Relaxed structures from a DFT study of Al substituting for Ni at the Σ9 (221)[1-10] symmetric tilt grain boundary in CsCl-type NiAl

They can include metastable forms and reference structures, such as a clean host or a free molecule. Learned potentials proposed many of the starting structures, and made any amorphous part.

A periodic cell (Al85Ni83), relaxed in r2SCAN with the first 21 atoms held:
168
Lattice="6.075 6.075 0 -6.075 6.075 0 0 0 27.7289" pbc="T T T"
Al -4.05 4.291 0.31
Al 0 4.291 0.31
Al 4.05 4.291 0.31
Ni 0 2.107 1.282
Ni -4.05 6.519 1.345
Ni 0 6.519 1.345
Ni 4.05 6.519 1.345
Ni -2.025 8.182 1.282
Ni 2.025 8.182 1.282
Ni -2.025 4.365 26.165
Ni 2.025 4.366 26.165
Ni 0 10.44 26.165
Ni -4.05 5.968 26.339
Ni 0 5.968 26.339
Ni 4.05 5.968 26.339
Al -2.025 2.268 27.45
Al 2.025 2.268 27.45
Al 0 8.343 27.45
Al 0 0.327 27.491
Al -2.025 6.402 27.491
Al 2.025 6.402 27.491
Al -2.025 5.587 2.281
Al 2.025 5.587 2.281
Al 0 11.662 2.28
Al -2.025 2.74 2.738
Al 2.025 2.74 2.737
Ni -4.052 4.207 2.735
Ni -0.002 4.206 2.734
Ni 4.048 4.207 2.736
Al 0 8.814 2.736
Ni 0 1.594 3.656
Ni -2.025 7.671 3.656
Ni 2.024 7.671 3.656
Al -4.049 6.267 4
Al 0 6.264 4.001
Al 4.049 6.267 4
Ni -2.027 4.817 4.53
Ni 2.024 4.817 4.53
Ni -0.001 10.895 4.528
Al -0.001 3.529 5.031
Al -2.025 9.605 5.033
Al 2.024 9.605 5.033
Ni -2.027 2.175 5.426
Ni 2.026 2.176 5.426
Ni -0.001 8.251 5.418
Al -0.001 0.814 5.944
Al -2.025 6.886 5.943
Al 2.023 6.886 5.943
Ni -4.053 5.549 6.408
Ni -0.001 5.545 6.408
Ni 4.051 5.549 6.407
Al -2.03 4.193 6.909
Al 2.026 4.193 6.909
Al -0.002 10.271 6.904
Ni -0.003 2.844 7.385
Ni -2.022 8.918 7.389
Ni 2.017 8.918 7.39
Al -4.051 7.587 7.821
Al -0.002 7.583 7.814
Al 4.046 7.587 7.821
Ni -0.002 0.157 8.342
Ni -2.029 6.223 8.341
Ni 2.024 6.223 8.342
Al -4.062 4.874 8.788
Al -0.003 4.864 8.782
Al 4.057 4.874 8.787
Ni -2.031 3.555 9.306
Ni 2.026 3.556 9.306
Ni -0.003 9.626 9.286
Al -0.003 2.165 9.769
Al -2.03 8.21 9.766
Al 2.023 8.21 9.767
Ni -4.079 6.894 10.124
Ni -0.004 6.851 10.13
Ni 4.073 6.894 10.123
Al -2.12 5.58 10.81
Al 2.112 5.58 10.81
Al -0.004 11.683 10.865
Ni -4.066 4.102 11.104
Ni 4.06 4.102 11.103
Ni -0.004 4.182 11.127
Al -0.005 8.954 11.634
Al -2.041 2.815 11.651
Al 2.032 2.816 11.651
Ni -0.004 1.742 12.297
Ni -1.976 7.748 12.306
Ni 1.965 7.748 12.308
Ni -4.076 6.214 12.435
Al -0.005 6.228 12.369
Ni 4.065 6.216 12.434
Al -0.006 3.737 13.645
Al -2.007 9.881 13.596
Al 1.996 9.88 13.596
Al -0.005 11.85 13.624
Al -2.155 5.739 13.671
Al 2.146 5.741 13.672
Al -4.053 7.861 14.184
Al 4.044 7.861 14.184
Al -0.004 7.976 14.248
Ni -0.004 5.689 15.063
Ni -2.026 3.972 15.168
Ni 2.017 3.972 15.167
Ni -4.067 5.64 15.235
Ni 4.058 5.64 15.235
Ni -0.005 10.102 15.191
Al -0.004 0.509 16.165
Al -2.013 6.546 16.164
Al 2.005 6.546 16.165
Al -0.003 3.354 16.633
Ni -0.003 7.935 16.632
Ni -4.046 7.952 16.615
Ni 4.04 7.952 16.616
Al -2.024 9.417 16.63
Al 2.018 9.417 16.63
Ni -2.032 4.481 17.554
Ni 2.028 4.481 17.554
Ni -0.002 10.576 17.554
Al -4.052 5.895 17.887
Al -0.003 5.881 17.892
Al 4.046 5.895 17.887
Ni -0.003 1.273 18.415
Ni -2.023 7.338 18.407
Ni 2.016 7.338 18.408
Al -2.032 2.55 18.921
Al 2.026 2.55 18.921
Al -0.003 8.634 18.92
Ni -0.002 3.906 19.32
Ni -2.026 9.99 19.321
Ni 2.022 9.99 19.321
Al -2.027 5.273 19.837
Al 2.022 5.272 19.837
Al -0.003 11.354 19.839
Ni -4.048 6.61 20.292
Ni -0.002 6.611 20.291
Ni 4.044 6.61 20.293
Al -0.003 1.889 20.793
Al -2.026 7.966 20.79
Al 2.021 7.966 20.79
Ni -2.028 3.243 21.277
Ni 2.022 3.243 21.277
Ni -0.003 9.323 21.275
Al -4.052 4.581 21.718
Al -0.003 4.58 21.717
Al 4.046 4.581 21.718
Ni -2.028 5.94 22.24
Ni 2.021 5.939 22.24
Ni -0.004 12.013 22.242
Al -4.052 7.288 22.666
Al -0.003 7.29 22.665
Al 4.047 7.289 22.666
Ni -0.003 2.53 23.179
Ni -2.028 8.606 23.178
Ni 2.023 8.606 23.178
Al -2.027 3.947 23.651
Al 2.023 3.947 23.651
Al -0.002 10.022 23.651
Ni -4.053 5.3 24.033
Ni -0.003 5.301 24.031
Ni 4.047 5.3 24.033
Al -2.027 6.567 24.75
Al 2.023 6.567 24.75
Al -0.002 0.492 24.751
Ni -4.053 8.036 24.968
Ni -0.003 8.035 24.967
Ni 4.047 8.036 24.968
Al -0.001 3.267 25.517
Al -2.026 9.341 25.518
Al 2.024 9.341 25.518

A periodic cell (Al85Ni83), relaxed in r2SCAN with the first 21 atoms held:
168
Lattice="6.075 6.075 0 -6.075 6.075 0 0 0 27.7289" pbc="T T T"
Al -4.05 4.291 0.31
Al 0 4.291 0.31
Al 4.05 4.291 0.31
Ni 0 2.107 1.282
Ni -4.05 6.519 1.345
Ni 0 6.519 1.345
Ni 4.05 6.519 1.345
Ni -2.025 8.182 1.282
Ni 2.025 8.182 1.282
Ni -2.025 4.365 26.165
Ni 2.025 4.366 26.165
Ni 0 10.44 26.165
Ni -4.05 5.968 26.339
Ni 0 5.968 26.339
Ni 4.05 5.968 26.339
Al -2.025 2.268 27.45
Al 2.025 2.268 27.45
Al 0 8.343 27.45
Al 0 0.327 27.491
Al -2.025 6.402 27.491
Al 2.025 6.402 27.491
Al -2.025 5.574 2.275
Al 2.025 5.574 2.275
Al 0 11.649 2.275
Al -2.026 2.731 2.74
Al 2.025 2.731 2.74
Ni -4.053 4.198 2.732
Ni -0.002 4.199 2.731
Ni 4.049 4.198 2.732
Al 0 8.805 2.74
Ni 0 1.578 3.648
Ni -2.025 7.652 3.65
Ni 2.025 7.652 3.65
Al -4.051 6.252 3.995
Al 0 6.25 3.998
Al 4.05 6.252 3.995
Ni -2.028 4.798 4.522
Ni 2.025 4.798 4.522
Ni -0.002 10.872 4.522
Al -0.001 3.511 5.024
Al -2.025 9.583 5.026
Al 2.024 9.583 5.026
Ni -2.025 2.155 5.423
Ni 2.023 2.155 5.423
Ni -0.001 8.227 5.426
Al -0.001 0.792 5.936
Al -2.026 6.865 5.94
Al 2.024 6.865 5.94
Ni -4.053 5.53 6.393
Ni -0.001 5.53 6.401
Ni 4.051 5.53 6.393
Al -2.028 4.173 6.895
Al 2.024 4.173 6.895
Al -0.002 10.245 6.897
Ni -0.003 2.82 7.377
Ni -2.026 8.891 7.383
Ni 2.021 8.891 7.383
Al -4.052 7.559 7.818
Al -0.002 7.558 7.824
Al 4.046 7.559 7.818
Ni -0.002 0.124 8.333
Ni -2.028 6.197 8.345
Ni 2.023 6.197 8.345
Al -4.054 4.846 8.762
Al -0.003 4.846 8.772
Al 4.048 4.846 8.762
Ni -2.031 3.532 9.277
Ni 2.025 3.532 9.277
Ni -0.003 9.61 9.286
Al -0.004 2.113 9.748
Al -2.025 8.185 9.764
Al 2.018 8.184 9.764
Ni -4.053 6.826 10.119
Ni -0.003 6.831 10.13
Ni 4.047 6.825 10.119
Al -2.031 5.575 10.871
Al 2.023 5.575 10.871
Al -0.004 11.658 10.866
Ni -4.054 4.112 11.059
Ni -0.003 4.098 11.069
Ni 4.048 4.112 11.06
Al -2.034 2.775 11.598
Al 2.025 2.776 11.598
Al -0.005 8.879 11.618
Ni -0.005 1.755 12.268
Ni -2.016 7.801 12.325
Ni 2.005 7.801 12.326
Ni -0.005 6.141 12.424
Ni -4.041 6.2 12.445
Ni 4.03 6.201 12.445
Al -2.131 9.922 13.493
Al 2.12 9.922 13.492
Al -0.006 3.813 13.585
Al -2.015 5.764 13.629
Al 2.005 5.764 13.629
Al -0.005 11.965 13.588
Al -0.006 7.772 14.098
Al -4.036 7.877 14.167
Al 4.025 7.877 14.167
Ni -2.049 3.989 15.168
Ni 2.038 3.988 15.168
Ni -4.116 5.593 15.189
Ni -0.004 5.633 15.237
Ni 4.107 5.593 15.189
Al -0.005 10.069 15.287
Al -2.047 6.584 16.14
Al 2.039 6.584 16.14
Al -0.004 0.58 16.159
Al -0.003 3.372 16.622
Ni -4.075 7.94 16.602
Ni 4.069 7.94 16.602
Ni -0.003 8.011 16.554
Al -2.128 9.393 16.803
Al 2.121 9.393 16.802
Ni -1.986 4.543 17.553
Ni 1.982 4.544 17.554
Ni -0.002 10.584 17.559
Al -4.051 5.909 17.894
Al -0.004 5.938 17.885
Al 4.044 5.909 17.893
Ni -0.004 1.278 18.421
Ni -2.031 7.349 18.4
Ni 2.022 7.349 18.4
Al -2.022 2.577 18.91
Al 2.016 2.577 18.91
Al -0.004 8.636 18.912
Ni -0.002 3.937 19.326
Ni -2.026 10.008 19.334
Ni 2.021 10.007 19.334
Al -2.028 5.293 19.844
Al 2.022 5.294 19.845
Al -0.003 11.37 19.853
Ni -4.057 6.63 20.294
Ni -0.002 6.627 20.295
Ni 4.052 6.629 20.294
Al -0.003 1.909 20.793
Al -2.029 7.98 20.787
Al 2.023 7.98 20.788
Ni -2.028 3.259 21.271
Ni 2.022 3.259 21.271
Ni -0.003 9.331 21.273
Al -4.053 4.597 21.723
Al -0.003 4.597 21.72
Al 4.048 4.597 21.723
Ni -2.029 5.955 22.243
Ni 2.022 5.955 22.243
Ni -0.004 12.033 22.255
Al -4.052 7.305 22.665
Al -0.003 7.303 22.665
Al 4.047 7.306 22.665
Ni -0.002 2.546 23.18
Ni -2.026 8.618 23.178
Ni 2.022 8.618 23.178
Al -2.027 3.959 23.651
Al 2.024 3.959 23.651
Al -0.002 10.032 23.652
Ni -4.053 5.316 24.03
Ni -0.003 5.314 24.03
Ni 4.048 5.316 24.031
Al -0.002 0.501 24.756
Al -2.027 6.575 24.753
Al 2.023 6.575 24.753
Ni -4.053 8.042 24.967
Ni -0.003 8.041 24.968
Ni 4.047 8.042 24.967
Al -0.001 3.276 25.516
Al -2.026 9.35 25.515
Al 2.024 9.351 25.515

A periodic cell (Al85Ni83), relaxed in r2SCAN with the first 21 atoms held:
168
Lattice="6.075 6.075 0 -6.075 6.075 0 0 0 27.7289" pbc="T T T"
Al -4.05 4.291 0.31
Al 0 4.291 0.31
Al 4.05 4.291 0.31
Ni 0 2.107 1.282
Ni -4.05 6.519 1.345
Ni 0 6.519 1.345
Ni 4.05 6.519 1.345
Ni -2.025 8.182 1.282
Ni 2.025 8.182 1.282
Ni -2.025 4.365 26.165
Ni 2.025 4.366 26.165
Ni 0 10.44 26.165
Ni -4.05 5.968 26.339
Ni 0 5.968 26.339
Ni 4.05 5.968 26.339
Al -2.025 2.268 27.45
Al 2.025 2.268 27.45
Al 0 8.343 27.45
Al 0 0.327 27.491
Al -2.025 6.402 27.491
Al 2.025 6.402 27.491
Al -2.025 5.576 2.275
Al 2.025 5.577 2.276
Al 0 11.651 2.275
Al -2.025 2.733 2.739
Al 2.025 2.733 2.739
Ni -4.052 4.2 2.731
Ni -0.001 4.2 2.732
Ni 4.048 4.2 2.732
Al -0.001 8.808 2.738
Ni -0.001 1.581 3.65
Ni -2.025 7.655 3.65
Ni 2.024 7.657 3.65
Al -4.05 6.255 3.995
Al 0 6.255 3.996
Al 4.049 6.255 3.996
Ni -2.025 4.803 4.522
Ni 2.023 4.801 4.522
Ni -0.003 10.877 4.522
Al 0 3.512 5.027
Al -2.027 9.587 5.026
Al 2.024 9.591 5.023
Ni -2.026 2.16 5.422
Ni 2.024 2.155 5.425
Ni -0.001 8.235 5.422
Al -0.002 0.795 5.94
Al -2.025 6.87 5.94
Al 2.024 6.87 5.937
Ni -4.051 5.536 6.395
Ni 0 5.533 6.397
Ni 4.048 5.533 6.396
Al -2.026 4.178 6.896
Al 2.023 4.173 6.894
Al -0.003 10.253 6.896
Ni -0.003 2.821 7.383
Ni -2.027 8.895 7.383
Ni 2.022 8.9 7.374
Al -4.053 7.562 7.826
Al -0.001 7.565 7.818
Al 4.046 7.565 7.818
Ni -0.006 0.131 8.342
Ni -2.023 6.206 8.341
Ni 2.023 6.2 8.333
Al -0.002 4.849 8.77
Al 4.046 4.848 8.77
Al -4.053 4.857 8.762
Ni -2.028 3.543 9.28
Ni 2.022 3.54 9.277
Ni -0.003 9.618 9.28
Al 2.022 8.195 9.743
Al -0.004 2.118 9.763
Al -2.028 8.193 9.763
Ni -4.053 6.833 10.142
Ni 0.003 6.833 10.12
Ni 4.04 6.832 10.121
Al -2.029 5.587 10.859
Al 2.021 5.574 10.859
Al -0.003 11.662 10.859
Ni -4.052 4.121 11.053
Ni -0.013 4.113 11.082
Ni 4.057 4.114 11.082
Al -2.023 2.776 11.598
Al 2.02 2.805 11.586
Al -0.011 8.851 11.598
Ni 0.009 1.732 12.315
Ni -2.044 7.807 12.315
Ni 2.02 7.773 12.251
Ni 0.015 6.203 12.439
Ni 4.025 6.203 12.44
Ni -4.055 6.17 12.499
Al 2.02 9.821 13.459
Al 0.002 3.826 13.574
Al -1.968 5.756 13.58
Al 2.02 5.768 13.627
Al -2.038 9.901 13.575
Al -0.067 11.831 13.58
Al -4.056 7.944 14.101
Al -0.009 7.889 14.163
Al 4.05 7.889 14.164
Ni -2.098 4.03 15.161
Ni 2.02 3.984 15.168
Ni 0.014 5.644 15.19
Ni 4.027 5.644 15.19
Ni 0.061 10.105 15.16
Al -4.055 5.518 15.274
Al -0.109 0.556 16.167
Al -1.923 6.63 16.168
Al 2.022 6.576 16.153
Ni -4.053 7.824 16.518
Al 0.002 3.362 16.625
Ni 0.017 7.979 16.607
Ni 4.028 7.98 16.607
Al -2.033 9.437 16.625
Al 2.022 9.347 16.793
Ni -2.036 4.534 17.547
Ni 2.024 4.522 17.538
Ni 0.01 10.61 17.547
Al 0.009 5.91 17.896
Al 4.035 5.91 17.897
Al -4.053 5.931 18.003
Ni -0.012 1.289 18.408
Ni 2.022 7.34 18.422
Ni -2.019 7.364 18.408
Al -2.031 2.577 18.919
Al 2.022 2.561 18.872
Al 0 8.652 18.918
Ni 0.001 3.919 19.305
Ni -2.03 9.994 19.304
Ni 2.023 9.999 19.358
Al -2.019 5.292 19.846
Al 2.023 5.278 19.837
Al -0.01 11.367 19.847
Ni -4.052 6.641 20.335
Ni 0.006 6.625 20.294
Ni 4.04 6.624 20.294
Al -0.007 1.906 20.788
Al -2.023 7.981 20.788
Al 2.023 7.974 20.8
Ni -2.032 3.259 21.279
Ni 2.022 3.25 21.258
Ni 0.002 9.333 21.279
Al -4.053 4.596 21.733
Al -0.002 4.59 21.712
Al 4.047 4.59 21.712
Ni 2.022 5.944 22.241
Ni -2.026 5.955 22.247
Ni -0.006 12.03 22.248
Al -4.052 7.308 22.679
Al 0 7.3 22.666
Al 4.045 7.3 22.665
Ni -0.008 2.543 23.18
Ni -2.021 8.618 23.18
Ni 2.023 8.614 23.186
Al 2.023 3.951 23.646
Al -2.028 3.957 23.654
Al -0.001 10.032 23.654
Ni -4.053 5.312 24.037
Ni -0.002 5.309 24.027
Ni 4.047 5.309 24.027
Al -0.004 0.499 24.754
Al -2.025 6.574 24.754
Al 2.023 6.57 24.752
Ni -4.053 8.042 24.972
Ni -0.001 8.04 24.968
Ni 4.046 8.04 24.968
Al -0.001 3.274 25.516
Al -2.025 9.349 25.516
Al 2.024 9.346 25.52

A periodic cell (Al85Ni83), relaxed in r2SCAN with the first 21 atoms held:
168
Lattice="6.075 6.075 0 -6.075 6.075 0 0 0 27.7289" pbc="T T T"
Al -4.05 4.291 0.31
Al 0 4.291 0.31
Al 4.05 4.291 0.31
Ni 0 2.107 1.282
Ni -4.05 6.519 1.345
Ni 0 6.519 1.345
Ni 4.05 6.519 1.345
Ni -2.025 8.182 1.282
Ni 2.025 8.182 1.282
Ni -2.025 4.365 26.165
Ni 2.025 4.366 26.165
Ni 0 10.44 26.165
Ni -4.05 5.968 26.339
Ni 0 5.968 26.339
Ni 4.05 5.968 26.339
Al -2.025 2.268 27.45
Al 2.025 2.268 27.45
Al 0 8.343 27.45
Al 0 0.327 27.491
Al -2.025 6.402 27.491
Al 2.025 6.402 27.491
Al -2.022 5.58 2.278
Al 2.025 5.581 2.277
Al -0.003 11.655 2.278
Al -2.025 2.733 2.739
Al 2.025 2.735 2.735
Ni -4.052 4.201 2.728
Ni -0.002 4.202 2.733
Ni 4.049 4.202 2.733
Al -0.001 8.809 2.74
Ni -0.003 1.587 3.657
Ni -2.023 7.662 3.657
Ni 2.024 7.66 3.651
Al -4.05 6.262 3.978
Al 0.001 6.257 4.003
Al 4.048 6.257 4.003
Ni -2.024 4.808 4.527
Ni 2.024 4.803 4.521
Ni -0.003 10.883 4.527
Al -0.001 3.52 5.027
Al -2.025 9.595 5.027
Al 2.024 9.592 5.022
Ni -2.025 2.167 5.428
Ni 2.025 2.152 5.424
Ni -0.001 8.242 5.429
Al -0.008 0.792 5.943
Al -2.018 6.867 5.943
Al 2.024 6.872 5.939
Ni -4.05 5.548 6.35
Ni 0.003 5.528 6.416
Ni 4.046 5.529 6.416
Al -2.021 4.177 6.919
Al 2.024 4.166 6.892
Al -0.007 10.253 6.919
Ni 0.013 2.811 7.365
Ni -2.042 8.885 7.366
Ni 2.022 8.909 7.365
Al -4.052 7.565 7.832
Al -0.001 7.585 7.821
Al 4.046 7.585 7.821
Ni 2.023 6.161 8.32
Ni -0.014 0.147 8.36
Ni -2.016 6.222 8.36
Al -4.052 4.898 8.674
Al -0.017 4.826 8.778
Al 4.063 4.826 8.778
Ni 2.023 3.551 9.291
Ni -2.099 3.6 9.398
Ni 0.071 9.675 9.399
Al 2.022 8.14 9.699
Al -0.005 2.142 9.757
Al -2.026 8.217 9.757
Ni -4.052 6.827 10.149
Ni 0.047 6.824 10.087
Ni 3.998 6.825 10.088
Al 2.022 5.59 10.906
Al -1.92 5.687 10.886
Al -0.112 11.762 10.887
Ni -0.007 4.116 11.111
Ni 4.053 4.115 11.111
Al -4.054 4.166 11.2
Al -1.914 2.647 11.635
Al 2.021 2.831 11.621
Al -0.119 8.721 11.636
Ni 2.021 7.917 12.307
Ni 0.091 1.713 12.38
Ni -2.125 7.788 12.381
Ni -4.055 6.106 12.476
Ni 0.008 6.24 12.464
Ni 4.033 6.24 12.465
Al 0.021 3.838 13.603
Al -2.022 5.73 13.638
Al 2.021 5.813 13.644
Al -2.054 9.913 13.603
Al -0.012 11.805 13.638
Al 2.02 9.822 13.811
Al -4.054 7.885 14.177
Al -0.067 7.888 14.203
Al 4.109 7.888 14.203
Ni -2.01 3.993 15.2
Ni 2.021 4.012 15.174
Ni -4.054 5.666 15.242
Ni 0.002 5.663 15.22
Ni 4.04 5.663 15.219
Ni -0.023 10.068 15.2
Al -0.005 0.513 16.16
Al -2.027 6.588 16.16
Al 2.022 6.591 16.17
Al 0.002 3.36 16.64
Ni -4.052 7.972 16.615
Ni -0.005 7.965 16.628
Ni 4.051 7.965 16.628
Al -2.032 9.435 16.64
Al 2.022 9.436 16.691
Ni -2.023 4.516 17.562
Ni 2.023 4.506 17.55
Ni -0.005 10.591 17.562
Al -4.053 5.916 17.891
Al -0.001 5.908 17.889
Al 4.045 5.908 17.889
Ni -0.004 1.279 18.417
Ni -2.027 7.353 18.417
Ni 2.022 7.359 18.418
Al -2.028 2.574 18.923
Al 2.022 2.57 18.918
Al -0.003 8.648 18.923
Ni 0 3.927 19.324
Ni -2.028 10.002 19.324
Ni 2.023 10.008 19.329
Al -2.026 5.291 19.845
Al 2.022 5.289 19.839
Al -0.004 11.366 19.845
Ni -4.052 6.626 20.293
Ni -0.001 6.626 20.292
Ni 4.046 6.626 20.292
Al -0.003 1.905 20.794
Al -2.027 7.98 20.793
Al 2.022 7.981 20.795
Ni -2.028 3.258 21.28
Ni 2.022 3.256 21.276
Ni -0.003 9.333 21.28
Al -4.053 4.594 21.722
Al -0.002 4.594 21.719
Al 4.046 4.593 21.719
Ni -2.028 5.951 22.244
Ni 2.021 5.95 22.241
Ni -0.005 12.026 22.244
Al -4.053 7.3 22.667
Al -0.002 7.299 22.667
Al 4.046 7.299 22.667
Ni -0.003 2.54 23.179
Ni -2.027 8.615 23.179
Ni 2.022 8.615 23.18
Al -2.027 3.956 23.653
Al 2.023 3.955 23.652
Al -0.003 10.03 23.653
Ni -4.053 5.309 24.034
Ni -0.002 5.309 24.033
Ni 4.046 5.309 24.032
Al -0.002 0.498 24.752
Al -2.027 6.573 24.752
Al 2.023 6.572 24.752
Ni -4.053 8.04 24.968
Ni -0.003 8.04 24.968
Ni 4.047 8.04 24.968
Al -0.001 3.272 25.517
Al -2.026 9.347 25.517
Al 2.024 9.347 25.517

A periodic cell (Al85Ni83), relaxed in r2SCAN with the first 21 atoms held:
168
Lattice="6.075 6.075 0 -6.075 6.075 0 0 0 27.7289" pbc="T T T"
Al -4.05 4.291 0.31
Al 0 4.291 0.31
Al 4.05 4.291 0.31
Ni 0 2.107 1.282
Ni -4.05 6.519 1.345
Ni 0 6.519 1.345
Ni 4.05 6.519 1.345
Ni -2.025 8.182 1.282
Ni 2.025 8.182 1.282
Ni -2.025 4.365 26.165
Ni 2.025 4.366 26.165
Ni 0 10.44 26.165
Ni -4.05 5.968 26.339
Ni 0 5.968 26.339
Ni 4.05 5.968 26.339
Al -2.025 2.268 27.45
Al 2.025 2.268 27.45
Al 0 8.343 27.45
Al 0 0.327 27.491
Al -2.025 6.402 27.491
Al 2.025 6.402 27.491
Al -2.024 5.594 2.284
Al 2.025 5.587 2.28
Al -0.001 11.668 2.283
Al -2.024 2.744 2.737
Al 2.025 2.739 2.74
Ni -4.052 4.214 2.728
Ni -0.001 4.208 2.737
Ni 4.048 4.208 2.737
Al -0.002 8.819 2.737
Ni -0.002 1.599 3.665
Ni -2.024 7.674 3.665
Ni 2.025 7.675 3.651
Al -4.05 6.269 4.007
Al 0.002 6.272 4.002
Al 4.048 6.272 4.001
Ni -2.018 4.83 4.534
Ni 2.024 4.817 4.526
Ni -0.008 10.906 4.534
Al 0.001 3.535 5.038
Al -2.027 9.61 5.038
Al 2.025 9.622 5.011
Ni -2.026 2.185 5.425
Ni 2.024 2.172 5.434
Ni -0.001 8.261 5.425
Al 2.024 6.895 5.933
Al -0.002 0.817 5.958
Al -2.025 6.892 5.958
Ni -4.051 5.55 6.422
Ni 0.005 5.559 6.411
Ni 4.043 5.559 6.412
Al -2.02 4.205 6.915
Al 2.023 4.193 6.903
Al -0.008 10.28 6.915
Ni 2.023 8.948 7.327
Ni 0.004 2.848 7.397
Ni -2.033 8.922 7.397
Al -4.052 7.579 7.834
Al -0.009 7.596 7.828
Al 4.055 7.596 7.828
Ni 2.023 6.225 8.311
Ni 0 0.151 8.372
Ni -2.03 6.226 8.373
Al -4.053 4.879 8.828
Al 0 4.889 8.791
Al 4.045 4.889 8.791
Ni 2.022 3.537 9.286
Ni -2.015 3.585 9.312
Ni -0.014 9.659 9.313
Al 2.023 8.253 9.629
Al -0.005 2.155 9.776
Al -2.026 8.229 9.776
Ni -4.052 6.905 10.158
Ni 0.034 6.906 10.159
Ni 4.012 6.905 10.159
Al 2.021 5.525 10.766
Al -2.031 5.619 10.877
Al -0.002 11.694 10.877
Ni 0.029 4.159 11.115
Ni 4.013 4.159 11.114
Ni 2.021 10.059 11.174
Al -1.919 2.898 11.644
Al -0.117 8.974 11.646
Al 2.02 2.818 11.652
Al 2.019 7.703 12.245
Ni 0.016 1.714 12.324
Ni -2.052 7.789 12.324
Ni -4.056 6.159 12.454
Ni 0.061 6.264 12.486
Ni 3.975 6.264 12.485
Al -0.008 3.796 13.615
Al 2.019 5.57 13.632
Al -2.018 5.758 13.629
Al -2.03 9.872 13.614
Al -0.019 11.833 13.629
Al 2.018 9.962 13.656
Al -4.055 7.843 14.178
Al -0.135 7.878 14.229
Al 4.175 7.878 14.228
Ni 2.019 3.928 15.198
Ni -2.027 3.982 15.163
Ni -0.001 5.636 15.204
Ni 4.04 5.636 15.204
Ni -0.01 10.057 15.163
Ni -4.055 5.651 15.258
Al 2.02 6.566 16.139
Al -0.01 0.488 16.166
Al -2.025 6.563 16.166
Al -0.01 3.335 16.639
Ni -4.054 7.938 16.627
Ni 0.001 7.944 16.627
Ni 4.041 7.944 16.627
Al -2.023 9.41 16.639
Al 2.021 9.414 16.629
Ni -2.032 4.486 17.544
Ni 2.022 4.484 17.545
Ni 0.001 10.561 17.543
Al -4.054 5.889 17.893
Al 0 5.886 17.883
Al 4.042 5.886 17.883
Ni -0.006 1.261 18.418
Ni -2.027 7.336 18.417
Ni 2.021 7.34 18.401
Al -2.03 2.554 18.921
Al 2.021 2.552 18.92
Al -0.002 8.629 18.921
Ni -0.004 3.91 19.318
Ni -2.026 9.985 19.317
Ni 2.022 9.986 19.326
Al -2.028 5.271 19.835
Al 2.022 5.273 19.832
Al -0.004 11.346 19.835
Ni -4.053 6.609 20.294
Ni -0.002 6.608 20.287
Ni 4.047 6.609 20.288
Al -0.004 1.89 20.792
Al -2.027 7.965 20.792
Al 2.022 7.963 20.788
Ni -2.03 3.243 21.276
Ni 2.022 3.243 21.276
Ni -0.002 9.318 21.276
Al -4.053 4.58 21.719
Al -0.003 4.58 21.716
Al 4.047 4.58 21.716
Ni -2.03 5.938 22.239
Ni 2.021 5.937 22.236
Ni -0.003 12.013 22.239
Al -4.053 7.289 22.667
Al -0.003 7.287 22.664
Al 4.047 7.288 22.664
Ni -0.003 2.53 23.178
Ni -2.027 8.605 23.178
Ni 2.022 8.605 23.177
Al -2.027 3.947 23.651
Al 2.023 3.947 23.65
Al -0.002 10.021 23.651
Ni -4.053 5.299 24.033
Ni -0.003 5.3 24.032
Ni 4.047 5.3 24.032
Al -0.002 0.491 24.75
Al -2.027 6.566 24.75
Al 2.023 6.566 24.749
Ni -4.053 8.036 24.968
Ni -0.003 8.035 24.967
Ni 4.047 8.035 24.967
Al -0.001 3.267 25.517
Al -2.026 9.342 25.517
Al 2.024 9.341 25.517
